Relaxed crystal structures

HfTaCN (P4/mmm), relaxed in r2SCAN:
{"group": "P4/mmm", "cell": {"a": 3.169, "c": 4.526}, "sites": [["Hf", "1a", 0, 0, 0], ["Ta", "1d", 0.5, 0.5, 0.5], ["N", "1c", 0.5, 0.5, 0], ["C", "1b", 0, 0, 0.5]]}

HfTaMo2C4 (R-3m), relaxed in r2SCAN:
{"group": "R-3m", "cell": {"a": 3.151, "c": 30.719}, "sites": [["Hf", "3a", 0, 0, 0], ["Ta", "3b", 0, 0, 0.5], ["Mo", "6c", 0, 0, 0.2485], ["C", "6c", 0, 0, 0.1261], ["C", "6c", 0, 0, 0.3774]]}

HfTaNb2C3N (P4/mmm), relaxed in r2SCAN:
{"group": "P4/mmm", "cell": {"a": 3.168, "c": 9.042}, "sites": [["Hf", "1a", 0, 0, 0], ["N", "1c", 0.5, 0.5, 0], ["Nb", "2h", 0.5, 0.5, 0.2588], ["C", "2g", 0, 0, 0.2522], ["Ta", "1b", 0, 0, 0.5], ["C", "1d", 0.5, 0.5, 0.5]]}

HfTaNb2C2N2 (I4/mmm), relaxed in r2SCAN:
{"group": "I4/mmm", "cell": {"a": 4.457, "c": 9.008}, "sites": [["Hf", "2a", 0, 0, 0], ["Ta", "2b", 0, 0, 0.5], ["Nb", "4d", 0, 0.5, 0.25], ["N", "4c", 0, 0.5, 0], ["C", "4e", 0, 0, 0.2518]]}

HfTi2TaN4 (I4/mmm), relaxed in r2SCAN:
{"group": "I4/mmm", "cell": {"a": 4.364, "c": 8.709}, "sites": [["Hf", "2a", 0, 0, 0], ["Ta", "2b", 0, 0, 0.5], ["Ti", "4d", 0, 0.5, 0.25], ["N", "4c", 0, 0.5, 0], ["N", "4e", 0, 0, 0.2512]]}

HfTi3TaN5 (Imm2), relaxed in r2SCAN:
{"group": "Imm2", "cell": {"a": 3.063, "b": 4.336, "c": 15.34}, "sites": [["Hf", "2a", 0, 0, 0], ["Ti", "2a", 0, 0, 0.1995], ["Ta", "2a", 0, 0, 0.3941], ["Ti", "2a", 0, 0, 0.6042], ["Ti", "2a", 0, 0, 0.7941], ["N", "2b", 0, 0.5, 0.0002], ["N", "2b", 0, 0.5, 0.1986], ["N", "2b", 0, 0.5, 0.3941], ["N", "2b", 0, 0.5, 0.6023], ["N", "2b", 0, 0.5, 0.7949]]}

HfTi3TaN5 (Cm), relaxed in r2SCAN:
{"group": "Cm", "cell": {"a": 9.705, "b": 4.323, "c": 6.858, "beta": 134.8}, "sites": [["Ta", "2a", 0, 0, 0], ["Hf", "2a", 0.4051, 0, 0.2177], ["Ti", "2a", 0.8165, 0, 0.4394], ["Ti", "2a", 0.2056, 0, 0.6136], ["Ti", "2a", 0.602, 0, 0.811], ["N", "2a", 0.5092, 0, 0.015], ["N", "2a", 0.903, 0, 0.2146], ["N", "2a", 0.3035, 0, 0.4196], ["N", "2a", 0.7032, 0, 0.6151], ["N", "2a", 0.1077, 0, 0.8103]]}

HfTiTaNbCN3 (Pmmm), relaxed in r2SCAN:
{"group": "Pmmm", "cell": {"a": 4.416, "b": 4.418, "c": 4.432}, "sites": [["Ti", "1a", 0, 0, 0], ["Hf", "1f", 0.5, 0.5, 0], ["Ta", "1d", 0.5, 0, 0.5], ["Nb", "1g", 0, 0.5, 0.5], ["C", "1h", 0.5, 0.5, 0.5], ["N", "1b", 0.5, 0, 0], ["N", "1e", 0, 0.5, 0], ["N", "1c", 0, 0, 0.5]]}

HfTi2TaN4 (P4/mmm), relaxed in r2SCAN:
{"group": "P4/mmm", "cell": {"a": 4.366, "c": 4.353}, "sites": [["Hf", "1a", 0, 0, 0], ["Ta", "1c", 0.5, 0.5, 0], ["Ti", "2e", 0, 0.5, 0.5], ["N", "2f", 0, 0.5, 0], ["N", "1b", 0, 0, 0.5], ["N", "1d", 0.5, 0.5, 0.5]]}

HfTi2TaN4 (Cmcm), relaxed in r2SCAN:
{"group": "Cmcm", "cell": {"a": 8.708, "b": 8.74, "c": 4.365}, "sites": [["Hf", "4c", 0, 0.1265, 0.25], ["Ti", "8g", 0.2449, 0.3766, 0.25], ["Ta", "4c", 0, 0.6202, 0.25], ["N", "4c", 0, 0.3741, 0.25], ["N", "4c", 0, 0.8728, 0.25], ["N", "8g", 0.2485, 0.6256, 0.25]]}

HfTi2TaN4 (P63/mmc), relaxed in r2SCAN:
{"group": "P6_3/mmc", "cell": {"a": 3.038, "c": 20.619}, "sites": [["Hf", "2a", 0, 0, 0], ["Ta", "2c", "1/3", "2/3", 0.25], ["Ti", "4f", "1/3", "2/3", 0.6231], ["N", "4f", "1/3", "2/3", 0.0664], ["N", "4e", 0, 0, 0.1853]]}

HfTi2TaN4 (P-6m2), relaxed in r2SCAN:
{"group": "P-6m2", "cell": {"a": 3.031, "c": 20.833}, "sites": [["N", "1a", 0, 0, 0], ["Ta", "2h", "1/3", "2/3", 0.0686], ["N", "2g", 0, 0, 0.1322], ["Ti", "2i", "2/3", "1/3", 0.1944], ["N", "2h", "1/3", "2/3", 0.249], ["Ti", "2g", 0, 0, 0.3081], ["N", "2i", "2/3", "1/3", 0.3668], ["Hf", "2h", "1/3", "2/3", 0.4304], ["N", "1b", 0, 0, 0.5]]}

HfTi2TaN4 (P-3m1), no spin, relaxed in r2SCAN:
{"group": "P-3m1", "cell": {"a": 3.036, "c": 20.636}, "sites": [["N", "1a", 0, 0, 0], ["Ta", "2d", "1/3", "2/3", 0.0678], ["N", "2c", 0, 0, 0.1316], ["Ti", "2d", "2/3", "1/3", 0.1946], ["N", "2d", "1/3", "2/3", 0.2499], ["Ti", "2c", 0, 0, 0.3084], ["N", "2d", "2/3", "1/3", 0.369], ["Hf", "2d", "1/3", "2/3", 0.4342], ["N", "1b", 0, 0, 0.5]]}

HfTi2TaN4 (P-3m1), relaxed in r2SCAN:
{"group": "P-3m1", "cell": {"a": 3.036, "c": 20.637}, "sites": [["N", "1a", 0, 0, 0], ["Ta", "2d", "1/3", "2/3", 0.0678], ["N", "2c", 0, 0, 0.1316], ["Ti", "2d", "2/3", "1/3", 0.1946], ["N", "2d", "1/3", "2/3", 0.2499], ["Ti", "2c", 0, 0, 0.3084], ["N", "2d", "2/3", "1/3", 0.369], ["Hf", "2d", "1/3", "2/3", 0.4342], ["N", "1b", 0, 0, 0.5]]}

HfTi2TaN4 (C2/m), relaxed in r2SCAN:
{"group": "C2/m", "cell": {"a": 21.37, "b": 3.025, "c": 5.248, "beta": 104.22}, "sites": [["Hf", "4i", 0.125, 0, 0.7918], ["Ti", "2a", 0, 0, 0], ["Ti", "2d", 0, 0.5, 0.5], ["Ti", "4i", 0.2498, 0, 0.2505], ["Ta", "4i", 0.375, 0, 0.7083], ["N", "4i", 0.0587, 0, 0.3881], ["N", "4i", 0.1912, 0, 0.5195], ["N", "4i", 0.3078, 0, 0.9696], ["N", "4i", 0.4421, 0, 0.1052]]}
